Relaxed structures: P63mc GaN(10-10) on Pmmm KAuO2(011)

4 cells of GaN(10-10) on 3 of KAuO2(011), with [1-210] along [100]; the film is strained by −1.8% and −5.0% in the plane and +2.4% along its normal. The learned potential PET-MAD placed the film on the substrate, for up to three pairs of terminations. DFT then relaxed up to 6 Å on each side of the interface, with the rest of the substrate held and the rest of the film rigid, and the same atoms of each slab alone.

The interface (24 Au, 56 Ga, 24 K, 56 N and 48 O atoms), relaxed in r2SCAN+rVV10:
208
Lattice="3.025 0 0 0 20.368 0 0 0 56" pbc="T T F"
O 1.517 1.448 6.917
O 1.517 8.237 6.917
O 1.517 15.026 6.917
Au 0.005 2.677 7.379
Au 0.005 9.466 7.379
Au 0.005 16.255 7.379
K 0.009 6.139 7.476
K 0.009 12.928 7.476
K 0.009 19.717 7.476
O 1.515 3.921 7.876
O 1.515 10.71 7.876
O 1.515 17.499 7.876
O 1.514 6.396 9.813
O 1.514 13.185 9.813
O 1.514 19.974 9.813
K 0.003 4.159 10.396
K 0.003 10.948 10.396
K 0.003 17.738 10.396
Au 0.002 0.763 10.467
Au 0.002 7.553 10.467
Au 0.002 14.342 10.467
O 1.514 1.93 11.099
O 1.514 8.719 11.099
O 1.514 15.508 11.099
O 1.512 4.585 12.736
O 1.512 11.375 12.736
O 1.512 18.164 12.736
K 0 2.333 13.428
Au 0 5.727 13.428
K 0 9.122 13.428
Au 0 12.517 13.428
K 0 15.911 13.428
Au 0 19.306 13.428
O 1.512 0.08 14.12
O 1.512 6.869 14.12
O 1.512 13.659 14.12
O 1.512 2.761 15.745
O 1.512 9.55 15.745
O 1.512 16.34 15.745
K 0 0.508 16.438
Au 0 3.903 16.438
K 0 7.298 16.438
Au 0 10.692 16.438
K 0 14.087 16.438
Au 0 17.482 16.438
O 1.512 5.045 17.13
O 1.512 11.834 17.13
O 1.512 18.624 17.13
O 1.512 0.937 18.755
O 1.512 7.726 18.755
O 1.512 14.515 18.755
Au 0 2.079 19.447
K 0 5.473 19.447
Au 0 8.868 19.447
K 0 12.262 19.447
Au 0 15.657 19.447
K 0 19.052 19.447
O 1.512 3.22 20.14
O 1.512 10.01 20.14
O 1.512 16.799 20.14
O 1.512 5.902 21.765
O 1.512 12.691 21.765
O 1.512 19.48 21.765
Au 0 0.254 22.457
K 0 3.649 22.457
Au 0 7.043 22.457
K 0 10.438 22.457
Au 0 13.833 22.457
K 0 17.227 22.457
O 1.512 1.396 23.149
O 1.512 8.185 23.149
O 1.512 14.975 23.149
O 1.515 10.837 24.734
O 1.52 4.172 24.797
O 1.518 17.624 24.794
K 0.011 1.751 25.385
Au 0.002 12.005 25.377
K 0 8.625 25.48
K 0.006 15.415 25.496
Au 0.005 18.752 25.502
Au 0.007 5.262 25.557
O 1.515 13.165 26.037
O 1.518 19.878 26.195
O 1.52 6.362 26.33
O 1.532 2.131 27.508
O 1.539 10.85 27.942
O 1.532 15.775 27.898
Au 0.02 3.033 28.444
K 0.014 13.225 28.351
Au 0.02 16.932 28.574
K 0.019 20.328 28.642
Au 0.027 9.789 28.709
K 0.023 6.248 28.822
O 1.533 18.19 29.182
O 1.539 8.604 29.382
O 1.532 3.895 29.458
N 1.537 1.084 31.005
N 1.539 11.328 31.094
N 1.538 6.226 31.151
N 1.539 16.23 31.184
Ga 1.537 18.085 31.214
Ga 1.536 2.941 31.257
Ga 1.538 8.067 31.292
Ga 1.539 13.074 31.57
Ga 0.025 0.484 31.99
N 0.025 18.901 32.043
N 0.024 3.662 32.141
Ga 0.025 5.59 32.084
Ga 0.026 10.692 32.06
Ga 0.026 15.764 32.146
N 0.026 8.796 32.163
N 0.026 13.848 32.271
N 0.025 1.081 33.9
Ga 0.026 18.319 33.946
Ga 0.025 3.002 33.972
N 0.026 6.191 33.961
Ga 0.026 8.099 33.995
N 0.026 11.284 33.959
N 0.026 16.4 33.989
Ga 0.026 13.183 34.108
Ga 1.538 0.491 34.915
Ga 1.538 5.564 34.939
Ga 1.539 10.648 34.945
N 1.538 18.933 34.946
N 1.538 3.638 34.961
N 1.539 8.739 34.968
N 1.539 13.863 35.002
Ga 1.539 15.796 34.952
N 1.537 1.101 36.774
Ga 1.539 3.026 36.792
N 1.537 6.193 36.774
Ga 1.539 8.118 36.792
N 1.537 11.285 36.774
Ga 1.539 13.21 36.792
N 1.537 16.377 36.774
Ga 1.539 18.302 36.792
Ga 0.025 0.48 37.768
N 0.027 3.648 37.787
Ga 0.025 5.572 37.768
N 0.027 8.74 37.787
Ga 0.025 10.664 37.768
N 0.027 13.832 37.787
Ga 0.025 15.756 37.768
N 0.027 18.924 37.787
N 0.025 1.101 39.595
Ga 0.027 3.026 39.614
N 0.025 6.193 39.595
Ga 0.027 8.118 39.614
N 0.025 11.285 39.595
Ga 0.027 13.21 39.614
N 0.025 16.377 39.595
Ga 0.027 18.302 39.614
Ga 1.538 0.48 40.589
N 1.539 3.648 40.608
Ga 1.538 5.572 40.589
N 1.539 8.74 40.608
Ga 1.538 10.664 40.589
N 1.539 13.832 40.608
Ga 1.538 15.756 40.589
N 1.539 18.924 40.608
N 1.537 1.101 42.416
Ga 1.539 3.026 42.435
N 1.537 6.193 42.416
Ga 1.539 8.118 42.435
N 1.537 11.285 42.416
Ga 1.539 13.21 42.435
N 1.537 16.377 42.416
Ga 1.539 18.302 42.435
Ga 0.025 0.48 43.41
N 0.027 3.648 43.429
Ga 0.025 5.572 43.41
N 0.027 8.74 43.429
Ga 0.025 10.664 43.41
N 0.027 13.832 43.429
Ga 0.025 15.756 43.41
N 0.027 18.924 43.429
N 0.026 1.112 45.231
N 0.026 6.204 45.231
N 0.026 11.296 45.231
N 0.026 16.388 45.231
Ga 0.027 3.036 45.266
Ga 0.027 8.128 45.266
Ga 0.027 13.22 45.266
Ga 0.027 18.312 45.266
Ga 1.538 0.459 46.178
Ga 1.538 5.551 46.178
Ga 1.538 10.643 46.178
Ga 1.538 15.735 46.178
N 1.539 3.64 46.258
N 1.539 8.732 46.258
N 1.539 13.824 46.258
N 1.539 18.916 46.258
N 1.54 1.123 48.049
N 1.54 6.215 48.049
N 1.54 11.307 48.049
N 1.54 16.399 48.049
Ga 1.541 3.035 48.162
Ga 1.541 8.127 48.162
Ga 1.541 13.219 48.162
Ga 1.541 18.311 48.162
Ga 0.027 0.3 48.774
Ga 0.027 5.392 48.774
Ga 0.027 10.484 48.774
Ga 0.027 15.576 48.774
N 0.028 3.621 49.094
N 0.028 8.713 49.094
N 0.028 13.805 49.094
N 0.028 18.897 49.094

The strained slab of P63mc GaN(10-10) alone (56 Ga and 56 N atoms), relaxed in r2SCAN+rVV10:
112
Lattice="3.025 0 0 0 20.368 0 0 0 32" pbc="T T F"
N 1.543 1.08 7.013
N 1.543 6.171 7.013
N 1.543 11.264 7.013
N 1.543 16.356 7.013
Ga 1.543 2.853 7.315
Ga 1.543 7.945 7.315
Ga 1.543 13.037 7.315
Ga 1.543 18.129 7.315
Ga 0.031 0.492 7.932
Ga 0.031 5.584 7.932
Ga 0.03 10.676 7.932
Ga 0.03 15.768 7.932
N 0.03 3.672 8.05
N 0.03 8.764 8.05
N 0.03 13.856 8.05
N 0.03 18.948 8.05
N 0.03 1.1 9.846
N 0.03 6.192 9.846
N 0.03 11.284 9.846
N 0.03 16.376 9.846
Ga 0.03 3.009 9.919
Ga 0.03 8.101 9.919
Ga 0.03 13.193 9.919
Ga 0.03 18.285 9.919
Ga 1.542 0.494 10.832
Ga 1.542 5.586 10.832
Ga 1.542 10.678 10.832
Ga 1.542 15.77 10.832
N 1.543 3.66 10.869
N 1.543 8.752 10.869
N 1.543 13.844 10.87
N 1.543 18.936 10.87
N 1.542 1.105 12.673
Ga 1.544 3.03 12.692
N 1.542 6.197 12.673
Ga 1.544 8.122 12.692
N 1.542 11.289 12.673
Ga 1.544 13.214 12.692
N 1.542 16.381 12.673
Ga 1.544 18.306 12.692
Ga 0.03 0.484 13.667
N 0.031 3.651 13.686
Ga 0.03 5.576 13.667
N 0.031 8.743 13.686
Ga 0.03 10.668 13.667
N 0.031 13.835 13.686
Ga 0.03 15.76 13.667
N 0.031 18.927 13.686
N 0.03 1.105 15.494
Ga 0.031 3.03 15.513
N 0.03 6.197 15.494
Ga 0.031 8.122 15.513
N 0.03 11.289 15.494
Ga 0.031 13.214 15.513
N 0.03 16.381 15.494
Ga 0.031 18.306 15.513
Ga 1.542 0.484 16.488
N 1.544 3.651 16.507
Ga 1.542 5.576 16.488
N 1.544 8.743 16.507
Ga 1.542 10.668 16.488
N 1.544 13.835 16.507
Ga 1.542 15.76 16.488
N 1.544 18.927 16.507
N 1.542 1.105 18.315
Ga 1.544 3.03 18.334
N 1.542 6.197 18.315
Ga 1.544 8.122 18.334
N 1.542 11.289 18.315
Ga 1.544 13.214 18.334
N 1.542 16.381 18.315
Ga 1.544 18.306 18.334
Ga 0.03 0.484 19.309
N 0.031 3.651 19.328
Ga 0.03 5.576 19.309
N 0.031 8.743 19.328
Ga 0.03 10.668 19.309
N 0.031 13.835 19.328
Ga 0.03 15.76 19.309
N 0.031 18.927 19.328
N 0.031 1.115 21.13
N 0.031 6.207 21.13
N 0.031 11.299 21.13
N 0.031 16.391 21.13
Ga 0.032 3.039 21.165
Ga 0.032 8.131 21.165
Ga 0.032 13.223 21.165
Ga 0.032 18.315 21.165
Ga 1.543 0.463 22.078
Ga 1.543 5.555 22.078
Ga 1.543 10.647 22.078
Ga 1.543 15.739 22.078
N 1.544 3.644 22.157
N 1.544 8.736 22.157
N 1.544 13.828 22.157
N 1.544 18.92 22.157
N 1.544 1.127 23.948
N 1.544 6.219 23.948
N 1.544 11.311 23.948
N 1.544 16.403 23.948
Ga 1.546 3.038 24.061
Ga 1.546 8.13 24.061
Ga 1.546 13.222 24.061
Ga 1.546 18.314 24.061
Ga 0.032 0.303 24.674
Ga 0.032 5.395 24.674
Ga 0.032 10.487 24.674
Ga 0.032 15.579 24.674
N 0.033 3.624 24.993
N 0.033 8.716 24.993
N 0.033 13.808 24.993
N 0.033 18.9 24.993
